Relaxed structures: Ti2CuAl3

Biaxial strain was applied to Ti2CuAl3 in the (11-20) plane. Positive strain is tensile. Indices refer to the conventional cell of the ordered crystal (R-3m). On the cubic axes of the simpler crystal in which Al and Cu aren't told apart, (11-20) is of the type {110}. The atoms and the rest of the lattice relaxed, so that the only stress is the imposed one.

Ti2CuAl3 (R-3m), spin-polarized, relaxed in LDA (VASP):
{"group": "R-3m", "cell": {"a": 5.071, "c": 11.721}, "sites": [["Al", "9d", 0, 0.5, 0.5], ["Cu", "3a", 0, 0, 0], ["Ti", "6c", 0, 0, 0.3773]]}

Ti2CuAl3 (R-3m), spin-polarized, relaxed in r2SCAN+D3(BJ) (our DFT code):
{"group": "R-3m", "cell": {"a": 5.117, "c": 11.777}, "sites": [["Al", "9d", 0, 0.5, 0.5], ["Cu", "3a", 0, 0, 0], ["Ti", "6c", 0, 0, 0.3787]]}

Ti2CuAl3 (R-3m), spin-polarized, relaxed in TM (VASP):
{"group": "R-3m", "cell": {"a": 5.102, "c": 11.889}, "sites": [["Al", "9d", 0, 0.5, 0.5], ["Cu", "3a", 0, 0, 0], ["Ti", "6c", 0, 0, 0.3766]]}

Ti2CuAl3 (R-3m), +0.75% biaxial strain in the (11-20) plane, spin-polarized, relaxed in r2SCAN (our DFT code):
{"group": "C2/m", "cell": {"a": 8.502, "b": 5.133, "c": 4.981, "beta": 122.38}, "sites": [["Al", "2c", 0, 0, 0.5], ["Al", "4e", 0.25, 0.25, 0], ["Cu", "2a", 0, 0, 0], ["Ti", "4i", 0.1216, 0.5, 0.3794]]}

Ti2CuAl3 (R-3m), +0.75% biaxial strain in the (11-20) plane, spin-polarized, relaxed in PBEsol (our DFT code):
{"group": "C2/m", "cell": {"a": 8.489, "b": 5.093, "c": 4.964, "beta": 122.71}, "sites": [["Al", "2c", 0, 0, 0.5], ["Al", "4e", 0.25, 0.25, 0], ["Cu", "2a", 0, 0, 0], ["Ti", "4i", 0.1231, 0.5, 0.3774]]}

Ti2CuAl3 (R-3m), +0.75% biaxial strain in the (11-20) plane, spin-polarized, relaxed in r2SCAN+D3(BJ) (our DFT code):
{"group": "C2/m", "cell": {"a": 8.452, "b": 5.099, "c": 4.95, "beta": 122.42}, "sites": [["Al", "2c", 0, 0, 0.5], ["Al", "4e", 0.25, 0.25, 0], ["Cu", "2a", 0, 0, 0], ["Ti", "4i", 0.1217, 0.5, 0.3792]]}

Ti2CuAl3 (R-3m), +0.75% biaxial strain in the (11-20) plane, spin-polarized, relaxed in HSE06 (our DFT code):
{"group": "C2/m", "cell": {"a": 8.491, "b": 5.147, "c": 4.98, "beta": 122.15}, "sites": [["Al", "2c", 0, 0, 0.5], ["Al", "4e", 0.25, 0.25, 0], ["Cu", "2a", 0, 0, 0], ["Ti", "4i", 0.1204, 0.5, 0.3808]]}

Ti2CuAl3 (R-3m), +1.5% biaxial strain in the (11-20) plane, spin-polarized, relaxed in r2SCAN (our DFT code):
{"group": "C2/m", "cell": {"a": 8.566, "b": 5.115, "c": 5.018, "beta": 122.38}, "sites": [["Al", "2c", 0, 0, 0.5], ["Al", "4e", 0.25, 0.25, 0], ["Cu", "2a", 0, 0, 0], ["Ti", "4i", 0.1221, 0.5, 0.3799]]}

Ti2CuAl3 (R-3m), +1.5% biaxial strain in the (11-20) plane, spin-polarized, relaxed in PBEsol (our DFT code):
{"group": "C2/m", "cell": {"a": 8.552, "b": 5.077, "c": 5.001, "beta": 122.71}, "sites": [["Al", "2c", 0, 0, 0.5], ["Al", "4e", 0.25, 0.25, 0], ["Cu", "2a", 0, 0, 0], ["Ti", "4i", 0.1234, 0.5, 0.3777]]}

Ti2CuAl3 (R-3m), +1.5% biaxial strain in the (11-20) plane, spin-polarized, relaxed in r2SCAN+D3(BJ) (our DFT code):
{"group": "C2/m", "cell": {"a": 8.515, "b": 5.082, "c": 4.987, "beta": 122.42}, "sites": [["Al", "2c", 0, 0, 0.5], ["Al", "4e", 0.25, 0.25, 0], ["Cu", "2a", 0, 0, 0], ["Ti", "4i", 0.1222, 0.5, 0.3797]]}

Ti2CuAl3 (R-3m), +1.5% biaxial strain in the (11-20) plane, spin-polarized, relaxed in HSE06 (our DFT code):
{"group": "C2/m", "cell": {"a": 8.554, "b": 5.129, "c": 5.017, "beta": 122.15}, "sites": [["Al", "2c", 0, 0, 0.5], ["Al", "4e", 0.25, 0.25, 0], ["Cu", "2a", 0, 0, 0], ["Ti", "4i", 0.121, 0.5, 0.3815]]}

Ti2CuAl3 (R-3m), +2.25% biaxial strain in the (11-20) plane, spin-polarized, relaxed in r2SCAN (our DFT code):
{"group": "C2/m", "cell": {"a": 8.629, "b": 5.098, "c": 5.055, "beta": 122.38}, "sites": [["Al", "2c", 0, 0, 0.5], ["Al", "4e", 0.25, 0.25, 0], ["Cu", "2a", 0, 0, 0], ["Ti", "4i", 0.1225, 0.5, 0.3804]]}

Ti2CuAl3 (R-3m), +2.25% biaxial strain in the (11-20) plane, spin-polarized, relaxed in PBEsol (our DFT code):
{"group": "C2/m", "cell": {"a": 8.615, "b": 5.061, "c": 5.038, "beta": 122.71}, "sites": [["Al", "2c", 0, 0, 0.5], ["Al", "4e", 0.25, 0.25, 0], ["Cu", "2a", 0, 0, 0], ["Ti", "4i", 0.1237, 0.5, 0.3781]]}

Ti2CuAl3 (R-3m), +2.25% biaxial strain in the (11-20) plane, spin-polarized, relaxed in LDA (VASP):
{"group": "C2/m", "cell": {"a": 8.532, "b": 5.02, "c": 4.992, "beta": 122.61}, "sites": [["Al", "2c", 0, 0, 0.5], ["Al", "4e", 0.25, 0.25, 0], ["Cu", "2a", 0, 0, 0], ["Ti", "4i", 0.1237, 0.5, 0.3782]]}

Ti2CuAl3 (R-3m), +2.25% biaxial strain in the (11-20) plane, spin-polarized, relaxed in r2SCAN+D3(BJ) (our DFT code):
{"group": "C2/m", "cell": {"a": 8.578, "b": 5.066, "c": 5.024, "beta": 122.42}, "sites": [["Al", "2c", 0, 0, 0.5], ["Al", "4e", 0.25, 0.25, 0], ["Cu", "2a", 0, 0, 0], ["Ti", "4i", 0.1227, 0.5, 0.3802]]}

Ti2CuAl3 (R-3m), +2.25% biaxial strain in the (11-20) plane, spin-polarized, relaxed in TM (VASP):
{"group": "C2/m", "cell": {"a": 8.647, "b": 5.054, "c": 5.049, "beta": 123.01}, "sites": [["Al", "2c", 0, 0, 0.5], ["Al", "4e", 0.25, 0.25, 0], ["Cu", "2a", 0, 0, 0], ["Ti", "4i", 0.1241, 0.5, 0.3774]]}

Ti2CuAl3 (R-3m), +2.25% biaxial strain in the (11-20) plane, spin-polarized, relaxed in HSE06 (our DFT code):
{"group": "C2/m", "cell": {"a": 8.617, "b": 5.111, "c": 5.054, "beta": 122.15}, "sites": [["Al", "2c", 0, 0, 0.5], ["Al", "4e", 0.25, 0.25, 0], ["Cu", "2a", 0, 0, 0], ["Ti", "4i", 0.1216, 0.5, 0.3821]]}

Ti2CuAl3 (R-3m), +2.25% biaxial strain in the (11-20) plane, other dimensions held, spin-polarized, relaxed in r2SCAN (our DFT code):
{"group": "C2/m", "cell": {"a": 8.629, "b": 5.151, "c": 5.055, "beta": 122.38}, "sites": [["Al", "2c", 0, 0, 0.5], ["Al", "4e", 0.25, 0.25, 0], ["Cu", "2a", 0, 0, 0], ["Ti", "4i", 0.1219, 0.5, 0.3801]]}

Ti2CuAl3 (R-3m), +2.25% biaxial strain in the (11-20) plane, other dimensions held, spin-polarized, relaxed in PBEsol (our DFT code):
{"group": "C2/m", "cell": {"a": 8.615, "b": 5.111, "c": 5.038, "beta": 122.71}, "sites": [["Al", "2c", 0, 0, 0.5], ["Al", "4e", 0.25, 0.25, 0], ["Cu", "2a", 0, 0, 0], ["Ti", "4i", 0.1233, 0.5, 0.3779]]}

Ti2CuAl3 (R-3m), +2.25% biaxial strain in the (11-20) plane, other dimensions held, spin-polarized, relaxed in r2SCAN+D3(BJ) (our DFT code):
{"group": "C2/m", "cell": {"a": 8.578, "b": 5.117, "c": 5.024, "beta": 122.42}, "sites": [["Al", "2c", 0, 0, 0.5], ["Al", "4e", 0.25, 0.25, 0], ["Cu", "2a", 0, 0, 0], ["Ti", "4i", 0.1221, 0.5, 0.3799]]}

Ti2CuAl3 (R-3m), +2.25% biaxial strain in the (11-20) plane, other dimensions held, spin-polarized, relaxed in HSE06 (our DFT code):
{"group": "C2/m", "cell": {"a": 8.617, "b": 5.166, "c": 5.054, "beta": 122.15}, "sites": [["Al", "2c", 0, 0, 0.5], ["Al", "4e", 0.25, 0.25, 0], ["Cu", "2a", 0, 0, 0], ["Ti", "4i", 0.1208, 0.5, 0.3817]]}
